Relaxed surfaces of LaBi3Te6 (R3m)

Miller indices refer to the conventional cell with roughly a = 4.4 Å, c = 63.5 Å. A slab's termination, or an adsorbate's site, needn't be the most stable one. Unless it was free, the lattice is the bulk crystal's, which may come from another functional.

A (0001) slab (3 Bi, 1 La and 6 Te atoms), relaxed in r2SCAN with the first 4 atoms held:
10
Lattice="4.48 0 0 -2.24 3.8798 0 0 0 33.9691" pbc="T T F"
Bi 0 0 13.568
Te 0 2.587 15.232
Te 2.24 1.293 18.561
La 0 0 20.275
Te 0 0 7.853
Bi 0 2.587 9.519
Te 2.24 1.293 11.545
Te 0 2.587 22.419
Bi 2.24 1.293 24.487
Te 0 0 26.128

A (11-20) slab (15 Bi, 5 La and 30 Te atoms), relaxed in r2SCAN with the first 10 atoms held:
50
Lattice="7.7595 0 0 2.5865 21.508 0 0 0 24.5999" pbc="T T F"
Bi 2.587 2.017 12.3
Te 5.173 3.681 12.3
Te 7.76 7.01 12.3
La 2.587 8.724 12.3
Te 5.173 10.851 12.3
Bi 7.76 12.947 12.3
Te 2.587 14.598 12.3
Te 5.173 17.777 12.3
Bi 7.76 19.465 12.3
Te 2.587 21.462 12.3
Te 7.735 7.694 7.223
La 2.707 8.834 7.71
Te 5.184 3.587 7.872
Te 5.082 10.92 7.862
Te 2.557 14.589 7.927
Te 5.17 17.832 7.857
Te 10.321 21.457 7.913
Bi 2.771 2.064 8.069
Bi 7.979 12.96 8.144
Bi 7.593 19.424 8.075
Te 3.774 7.075 9.947
La 6.493 8.71 9.855
Bi 3.779 19.488 9.914
Te 6.439 21.482 9.949
Bi 6.569 1.944 9.959
Te 1.328 10.831 9.953
Bi 3.946 12.9 9.971
Te 1.329 3.693 10.1
Te 6.481 14.601 10.125
Te 8.98 17.775 10.108
Te 1.329 3.693 14.5
Te 6.481 14.601 14.475
Te 8.98 17.775 14.492
Bi 6.569 1.944 14.641
Te 1.328 10.831 14.647
Bi 3.946 12.9 14.629
Te 3.774 7.075 14.653
La 6.493 8.71 14.745
Bi 3.779 19.488 14.686
Te 6.439 21.482 14.651
Bi 2.771 2.064 16.531
Bi 7.979 12.96 16.456
Bi 7.593 19.424 16.525
Te 5.184 3.587 16.728
Te 5.082 10.92 16.738
Te 2.557 14.589 16.673
Te 5.17 17.832 16.743
Te 10.321 21.457 16.687
La 2.707 8.834 16.89
Te 7.735 7.694 17.377

A (1 0 -1 10) slab (12 Bi, 4 La and 24 Te atoms), relaxed in r2SCAN with the first 20 atoms held:
40
Lattice="4.48 0 0 0 25.0967 0 0 0 26.2287" pbc="T T F"
Te 0 20.566 11.145
Te 2.24 8.007 11.151
La 0 10.142 11.377
Te 2.24 12.631 11.389
Bi 0 15.095 11.417
Bi 2.24 22.679 11.383
Bi 2.24 2.395 11.508
Te 0 25.057 11.463
Te 2.24 17.176 11.675
Te 0 4.488 11.759
Te 0 10.006 14.476
Te 2.24 22.566 14.47
La 2.24 12.142 14.702
Te 0 14.631 14.714
Bi 2.24 17.094 14.742
Bi 0 24.679 14.708
Te 2.24 1.96 14.788
Bi 0 4.394 14.833
Te 0 19.175 15
Te 2.24 6.487 15.084
Te 0 6.162 7.135
Te 2.24 18.597 7.851
La 2.24 7.975 7.976
Te 0 10.608 8.069
Bi 0 20.505 8.173
Te 2.24 23.136 8.193
Te 0 15.062 8.444
Bi 0 0.231 8.527
Bi 2.24 12.885 8.455
Te 2.24 2.479 8.59
Te 0 24.583 17.638
Bi 2.24 1.757 17.72
Te 2.24 12.265 17.829
La 0 14.453 17.906
Te 0 3.897 18.041
Te 2.24 16.717 18.024
Bi 0 19.4 17.992
Bi 2.24 6.553 18.065
Te 2.24 21.305 18.183
Te 0 8.436 18.371

A (10-17) slab (9 Bi, 3 La and 18 Te atoms), relaxed in r2SCAN with the first 12 atoms held:
30
Lattice="4.48 0 0 -2.24 23.3355 0 0 0 26.4673" pbc="T T F"
Te 2.24 7.966 11.396
Te 0 4.396 11.495
La 0 10.048 11.923
Te 2.24 12.51 12.29
Bi 0 14.944 12.669
Te 2.24 16.967 13.22
Te 0 20.398 13.179
Bi 2.24 22.456 13.716
Te 2.24 1.462 14.133
Bi 0 3.866 14.525
Te 0 9.472 14.972
Te 2.24 5.901 15.071
Te 0 6.7 7.187
La 2.24 8.4 8.263
Te 0 10.961 8.723
Bi 2.24 13.198 9.405
Te 0 15.319 9.648
Te 2.24 18.894 9.683
Bi 0 20.762 10.247
Te 0 0.044 10.696
Bi 2.24 2.269 11.172
La 2.24 11.588 15.502
Te 0 13.853 15.754
Bi 2.24 16.594 16.196
Te 2.24 21.951 16.733
Te 0 18.425 16.761
Bi 2.24 0.743 17.093
Te 0 2.917 17.563
Bi 2.24 5.52 18.021
Te 0 7.335 18.661
